Relaxed surfaces of Ca2BRh6 (Fm-3m)

Miller indices refer to the conventional cell with roughly a = 8.1 Å. A slab's termination, or an adsorbate's site, needn't be the most stable one. Unless it was free, the lattice is the bulk crystal's, which may come from another functional.

A (111) slab (3 B, 6 Ca and 18 Rh atoms), relaxed in PBEsol:
27
Lattice="5.714 0 0 -2.857 4.9485 0 0 0 26.7704" pbc="T T F"
Ca 2.857 1.649 7.143
Rh 0 1.726 7.683
Rh -1.362 4.086 7.683
Rh 1.362 4.086 7.683
B 0 0 8.81
Rh 1.526 0.881 9.916
Rh 4.188 0.881 9.916
Rh 2.857 3.186 9.916
Ca 0 3.299 9.999
Ca 0 0 12.182
Rh 2.857 0.076 12.187
Rh 1.494 2.436 12.187
Rh 4.22 2.436 12.187
B 0 3.299 13.385
Rh 0 1.573 14.583
Ca 2.857 1.649 14.588
Rh -1.494 4.162 14.583
Rh 1.494 4.162 14.583
Ca 0 3.299 16.772
Rh 1.331 0.768 16.855
Rh 4.383 0.768 16.855
Rh 2.857 3.412 16.855
B 2.857 1.649 17.961
Rh -1.362 2.512 19.088
Rh 1.362 2.512 19.088
Rh 0 4.872 19.088
Ca 0 0 19.627

A (111) slab (6 B, 12 Ca and 36 Rh atoms), relaxed in PBEsol:
54
Lattice="5.714 0 0 0 9.897 0 0 0 29.0164" pbc="T T F"
Ca 0 3.328 8.166
Ca 2.857 8.275 8.308
B 0 9.712 8.261
Rh 1.547 0.958 8.782
Rh 4.167 0.958 8.782
Rh 0 7.797 8.768
Rh 2.857 3.367 8.861
Rh 1.527 5.677 8.875
Rh 4.187 5.677 8.875
Rh 2.857 0.033 10.929
Rh 1.436 2.476 10.916
Rh 4.278 2.476 10.916
Rh 0 4.979 10.903
Rh 1.428 7.377 10.941
Rh 4.286 7.377 10.941
Ca 0 9.85 10.999
Ca 2.857 4.933 11.195
B 0 3.314 12.173
B 2.857 8.261 12.189
Ca 2.857 1.646 13.292
Ca 0 6.605 13.3
Rh 0 1.591 13.372
Rh 1.459 4.143 13.412
Rh 4.255 4.143 13.412
Rh 2.857 6.571 13.417
Rh 1.373 9.108 13.391
Rh 4.341 9.108 13.391
Rh 1.373 0.789 15.626
Rh 4.341 0.789 15.626
Rh 2.857 3.326 15.6
Rh 1.459 5.754 15.604
Rh 4.255 5.754 15.604
Rh 0 8.306 15.645
Ca 0 3.292 15.716
Ca 2.857 8.251 15.724
B 2.857 1.635 16.828
B 0 6.583 16.844
Ca 2.857 4.964 17.822
Ca 0 0.047 18.017
Rh 1.428 2.52 18.075
Rh 4.286 2.52 18.075
Rh 0 4.918 18.113
Rh 1.436 7.42 18.101
Rh 4.278 7.42 18.101
Rh 2.857 9.864 18.087
Rh 1.527 4.22 20.141
Rh 4.187 4.22 20.141
Rh 0 2.1 20.248
Rh 2.857 6.53 20.155
Rh 1.547 8.939 20.234
Rh 4.167 8.939 20.234
Ca 2.857 1.622 20.709
B 0 0.185 20.755
Ca 0 6.569 20.851

A (110) slab (4 B, 8 Ca and 24 Rh atoms), relaxed in PBEsol:
36
Lattice="5.714 0 0 0 8.0808 0 0 0 26.3418" pbc="T T F"
Rh 1.574 0 7.79
Rh 4.14 0 7.79
Ca 0 2.195 8.635
Ca 0 5.886 8.635
Rh 2.857 1.983 8.968
B 2.857 4.04 8.977
Rh 2.857 6.098 8.968
Rh 1.438 0 10.306
Rh 4.276 0 10.306
Rh 1.374 4.04 10.357
Rh 4.34 4.04 10.357
Rh 0 2.083 11.665
Rh 0 5.998 11.665
B 0 0 11.814
Ca 2.857 2.017 11.789
Ca 2.857 6.063 11.789
Rh 1.36 4.04 13.09
Rh 4.354 4.04 13.09
Rh 1.497 0 13.252
Rh 4.217 0 13.252
B 2.857 4.04 14.528
Ca 0 2.023 14.553
Ca 0 6.058 14.553
Rh 2.857 1.957 14.677
Rh 2.857 6.124 14.677
Rh 1.483 0 15.985
Rh 4.231 0 15.985
Rh 1.419 4.04 16.036
Rh 4.295 4.04 16.036
B 0 0 17.364
Rh 0 2.058 17.374
Rh 0 6.023 17.374
Ca 2.857 1.845 17.706
Ca 2.857 6.235 17.706
Rh 1.283 4.04 18.551
Rh 4.431 4.04 18.551

A (311) slab (5 B, 10 Ca and 30 Rh atoms), relaxed in PBEsol:
45
Lattice="5.714 0 0 -2.857 9.4756 0 0 0 26.0294" pbc="T T F"
Ca 0 3.51 7.398
Rh -1.31 8.284 7.665
Rh 1.31 8.284 7.665
Rh 2.857 3.186 7.842
B 0 0.015 8.208
Ca 2.857 6.023 8.395
Rh 1.469 1.315 8.803
Rh 4.245 1.315 8.803
Rh 0 6.184 8.794
Rh 1.471 3.878 9.909
Rh 4.243 3.878 9.909
Rh 2.857 8.54 10.05
Ca 0 8.647 10.096
B 0 5.173 10.613
Rh 2.857 1.781 11.137
Ca 0 1.741 11.184
Rh -1.521 6.496 11.171
Rh 1.521 6.496 11.171
Ca 2.857 4.303 12.424
Rh -1.495 9 12.401
Rh 1.495 9 12.401
Rh 0 4.293 12.495
B 2.857 0.861 13.015
Rh 2.857 6.905 13.535
Rh 1.362 2.199 13.628
Rh 4.352 2.199 13.628
Ca 0 6.896 13.606
Ca 2.857 9.457 14.845
Rh -1.336 4.703 14.859
Rh 1.336 4.703 14.859
Rh 0 9.418 14.892
B 2.857 6.026 15.416
Ca 2.857 2.551 15.934
Rh 0 2.658 15.979
Rh -1.386 7.32 16.121
Rh 1.386 7.32 16.121
Rh 1.469 0.408 17.226
Rh 4.245 0.408 17.226
Rh 2.857 5.014 17.236
Ca 0 5.175 17.635
B 0 1.708 17.821
Rh 0 8.012 18.187
Rh 1.547 2.915 18.365
Rh 4.167 2.915 18.365
Ca 2.857 7.688 18.632

A (211) slab (7 B, 14 Ca and 42 Rh atoms), relaxed in PBEsol:
63
Lattice="5.714 0 0 0 13.9964 0 0 0 26.6278" pbc="T T F"
Rh 1.531 12.808 7.734
Rh 4.183 12.808 7.734
Ca 0 10.411 7.953
Ca 0 3.556 8.207
B 0 13.974 8.407
Rh 2.857 3.166 8.589
Rh 2.857 10.581 8.575
Rh 1.467 1.157 9.218
Rh 4.247 1.157 9.218
Rh 1.338 8.264 9.332
Rh 4.376 8.264 9.332
Ca 2.857 5.868 9.661
Rh 0 5.998 9.991
Rh 0 12.721 10.071
B 2.857 9.333 10.226
Ca 2.857 12.855 10.171
Rh 1.471 3.481 10.742
Rh 4.243 3.481 10.742
Rh 1.316 10.565 10.895
Rh 4.398 10.565 10.895
Ca 0 1.157 11.635
Rh 2.857 1.224 11.62
B 0 4.676 11.593
Rh 2.857 8.071 11.833
Ca 0 8.179 11.814
Rh 1.515 5.854 12.429
Rh 4.199 5.854 12.429
Rh 1.356 12.778 12.496
Rh 4.358 12.778 12.496
B 2.857 0 13.314
Rh 0 3.461 13.31
Ca 2.857 3.494 13.293
Rh 0 10.535 13.318
Ca 2.857 10.503 13.334
Rh 1.356 1.219 14.132
Rh 4.358 1.219 14.132
Rh 1.515 8.143 14.199
Rh 4.199 8.143 14.199
Ca 0 5.817 14.814
Rh 2.857 5.926 14.794
B 0 9.321 15.034
Ca 0 12.839 14.993
Rh 2.857 12.773 15.008
Rh 1.316 3.432 15.733
Rh 4.398 3.432 15.733
Rh 1.471 10.516 15.885
Rh 4.243 10.516 15.885
B 2.857 4.664 16.401
Ca 2.857 1.142 16.457
Rh 0 1.275 16.557
Rh 0 7.998 16.636
Ca 2.857 8.128 16.967
Rh 1.338 5.732 17.296
Rh 4.376 5.732 17.296
Rh 1.467 12.839 17.409
Rh 4.247 12.839 17.409
Rh 2.857 10.83 18.039
Rh 2.857 3.415 18.053
B 0 0.022 18.22
Ca 0 10.441 18.421
Ca 0 3.586 18.675
Rh 1.531 1.189 18.894
Rh 4.183 1.189 18.894
